Relaxed structures: R32 Ni3S2(01-12) on Cmcm KCuO2(010)

4 cells of Ni3S2(01-12) on 4 of KCuO2(010), with [2-201] along [10-1]; the film is strained by +4.4% and −2.1% in the plane and −0.9% along its normal. The learned potential PET-MAD placed the film on the substrate, for up to three pairs of terminations. DFT then relaxed up to 6 Å on each side of the interface, with the rest of the substrate held and the rest of the film rigid, and the same atoms of each slab alone.

The strained slab of R32 Ni3S2(01-12) alone (60 Ni and 40 S atoms), relaxed in r2SCAN+rVV10:
100
Lattice="4.301 5.4063 0 -8.6021 10.8126 0 0 0 28" pbc="T T F"
S 2.339 4.536 6.989
S -4.113 7.239 6.988
S 1.264 8.591 6.989
S -5.188 11.294 6.988
Ni 1.323 6.439 7.584
Ni -5.129 9.142 7.584
Ni 0.248 10.494 7.584
Ni -6.204 13.197 7.584
Ni -1.956 4.316 8.482
Ni 3.42 5.668 8.482
Ni -3.032 8.371 8.482
Ni -4.107 12.426 8.482
Ni 1.51 4.23 9.01
Ni -4.942 6.933 9.01
Ni 0.435 8.285 9.01
Ni -6.017 10.988 9.01
S -3.712 5.109 9.714
S 1.665 6.46 9.714
S -4.787 9.163 9.714
S -5.862 13.218 9.714
S -0.44 3.703 9.794
S -1.516 7.757 9.794
S -7.967 10.46 9.794
S -2.591 11.812 9.794
Ni -0.617 1.574 10.478
Ni -1.692 5.629 10.478
Ni -2.767 9.683 10.478
Ni -3.842 13.738 10.478
Ni 0.662 5.126 11.155
Ni -5.789 7.829 11.155
Ni -0.413 9.181 11.155
Ni -6.865 11.884 11.155
Ni -1.131 3.575 11.884
Ni -2.206 7.629 11.884
Ni -3.281 11.684 11.884
Ni -4.356 15.739 11.884
S 0.081 1.744 12.563
S 2.211 4.463 12.614
S -0.994 5.799 12.563
S -4.24 7.166 12.614
S 1.136 8.518 12.614
S -2.069 9.854 12.563
S -5.316 11.221 12.614
S -3.145 13.908 12.563
Ni 1.016 6.343 13.283
Ni -5.436 9.046 13.283
Ni -0.06 10.398 13.283
Ni -6.511 13.101 13.283
Ni -2.035 4.495 14
Ni 3.341 5.846 14
Ni -3.11 8.55 14
Ni -4.186 12.604 14
Ni 1.544 4.295 14.717
Ni -4.908 6.998 14.717
Ni 0.468 8.35 14.717
Ni -5.983 11.053 14.717
S -0.487 3.826 15.445
S -3.699 5.168 15.381
S 1.677 6.52 15.381
S -1.562 7.881 15.445
S -4.774 9.223 15.381
S -8.014 10.584 15.445
S -2.638 11.936 15.445
S -5.85 13.278 15.381
Ni -0.611 1.665 16.109
Ni -1.687 5.72 16.109
Ni -2.762 9.775 16.109
Ni -3.837 13.83 16.109
Ni 0.643 5.2 16.847
Ni -5.808 7.904 16.847
Ni -0.432 9.255 16.847
Ni -6.883 11.958 16.847
Ni -1.182 3.669 17.542
Ni -2.257 7.724 17.542
Ni -3.333 11.778 17.542
Ni -4.408 15.833 17.542
S 0.04 1.874 18.179
S -1.035 5.929 18.179
S -2.111 9.984 18.179
S -3.186 14.038 18.179
S 2.175 4.519 18.3
S -4.276 7.222 18.3
S 1.1 8.573 18.3
S -5.351 11.277 18.3
Ni 0.896 6.365 19.002
Ni -5.555 9.068 19.002
Ni -0.179 10.42 19.002
Ni -6.63 13.123 19.002
Ni -2.102 4.731 19.513
Ni 3.274 6.083 19.513
Ni -3.177 8.786 19.513
Ni -4.253 12.841 19.513
Ni 1.893 4.346 20.422
Ni -4.559 7.05 20.422
Ni 0.817 8.401 20.422
Ni -5.634 11.104 20.422
S -3.612 5.136 21.034
S 1.765 6.488 21.034
S -4.687 9.191 21.034
S -5.762 13.246 21.034
